Relaxed surfaces of SnPb2O4 (P42/mbc)

Miller indices refer to the conventional cell with roughly a = 8.9 Å, c = 6.5 Å. A slab's termination, or an adsorbate's site, needn't be the most stable one. Unless it was free, the lattice is the bulk crystal's, which may come from another functional.

A (110) slab (32 O, 16 Pb and 8 Sn atoms), relaxed in r2SCAN:
56
Lattice="6.3469 0 0 0 12.454 0 0 0 26.642" pbc="T T F"
Pb 3.173 7.905 7.665
Pb 0 10.775 7.665
O 1.587 9.34 8.164
O 4.76 9.34 8.164
Pb 3.173 0.353 8.894
O 3.173 2.815 8.886
O 0 3.412 8.886
Pb 0 5.874 8.894
O 3.173 7.927 9.953
O 0 10.754 9.953
Sn 1.587 3.113 10.143
Sn 4.76 3.113 10.143
O 1.584 1.047 10.231
O 4.763 1.047 10.231
O 1.589 5.18 10.231
O 4.758 5.18 10.231
Sn 1.587 9.34 10.259
Sn 4.76 9.34 10.259
O 0 8.021 10.356
O 3.173 10.66 10.356
Pb 0 0.231 11.478
Pb 3.173 5.996 11.478
O 0 2.875 11.585
O 3.173 3.352 11.585
O 1.587 9.34 12.289
O 4.76 9.34 12.289
Pb 0 8.137 13.271
Pb 3.173 10.544 13.271
Pb 3.173 1.91 13.371
Pb 0 4.317 13.371
O 1.587 3.113 14.353
O 4.76 3.113 14.353
O 3.173 9.102 15.057
O 0 9.579 15.057
Pb 3.173 6.458 15.164
Pb 0 12.223 15.164
O 3.173 1.794 16.286
O 0 4.433 16.286
Sn 1.587 3.113 16.383
Sn 4.76 3.113 16.383
O 1.589 7.274 16.411
O 4.758 7.274 16.411
O 1.584 11.407 16.411
O 4.763 11.407 16.411
Sn 1.587 9.34 16.499
Sn 4.76 9.34 16.499
O 0 1.7 16.689
O 3.173 4.527 16.689
Pb 0 6.58 17.748
Pb 3.173 12.101 17.748
O 0 9.042 17.756
O 3.173 9.639 17.756
O 1.587 3.113 18.478
O 4.76 3.113 18.478
Pb 0 1.679 18.977
Pb 3.173 4.548 18.977

A (100) slab (32 O, 16 Pb and 8 Sn atoms), relaxed in r2SCAN:
56
Lattice="6.3469 0 0 0 8.8063 0 0 0 33.5887" pbc="T T F"
Pb 3.173 3.903 7.395
O 1.602 3.065 8.684
O 4.745 3.065 8.684
Pb 0 1.661 9.163
O 3.173 5.271 9.153
O 0 5.522 9.567
Sn 1.592 4.454 10.245
Sn 4.755 4.454 10.245
O 0 3.128 10.951
O 3.173 3.496 11.261
Pb 0 7.268 11.402
Pb 3.173 1.191 11.583
O 1.565 5.752 11.813
O 4.782 5.752 11.813
O 1.598 1.384 13.113
O 4.749 1.384 13.113
Pb 0 2.887 13.339
Pb 3.173 5.616 13.306
O 3.173 7.899 13.522
O 0 7.672 13.771
Sn 1.583 8.752 14.587
Sn 4.764 8.752 14.587
O 0 1.073 15.412
O 3.173 0.797 15.667
Pb 0 5.789 15.852
Pb 3.173 3.085 16.012
O 1.584 7.311 16.055
O 4.763 7.311 16.055
O 1.584 2.908 17.534
O 4.763 2.908 17.534
Pb 3.173 7.488 17.576
Pb 0 1.386 17.737
O 3.173 5.2 17.921
O 0 5.476 18.176
Sn 1.583 4.349 19.002
Sn 4.764 4.349 19.002
O 0 3.269 19.818
O 3.173 3.496 20.067
Pb 0 7.29 20.25
Pb 3.173 1.213 20.282
O 1.598 5.787 20.476
O 4.749 5.787 20.476
O 1.565 1.349 21.776
O 4.782 1.349 21.776
Pb 3.173 5.594 22.005
Pb 0 2.865 22.187
O 3.173 7.899 22.327
O 0 7.532 22.638
Sn 1.592 0.051 23.344
Sn 4.755 0.051 23.344
O 0 1.119 24.022
O 3.173 0.868 24.435
Pb 0 6.065 24.425
O 1.602 7.468 24.904
O 4.745 7.468 24.904
Pb 3.173 8.307 26.194
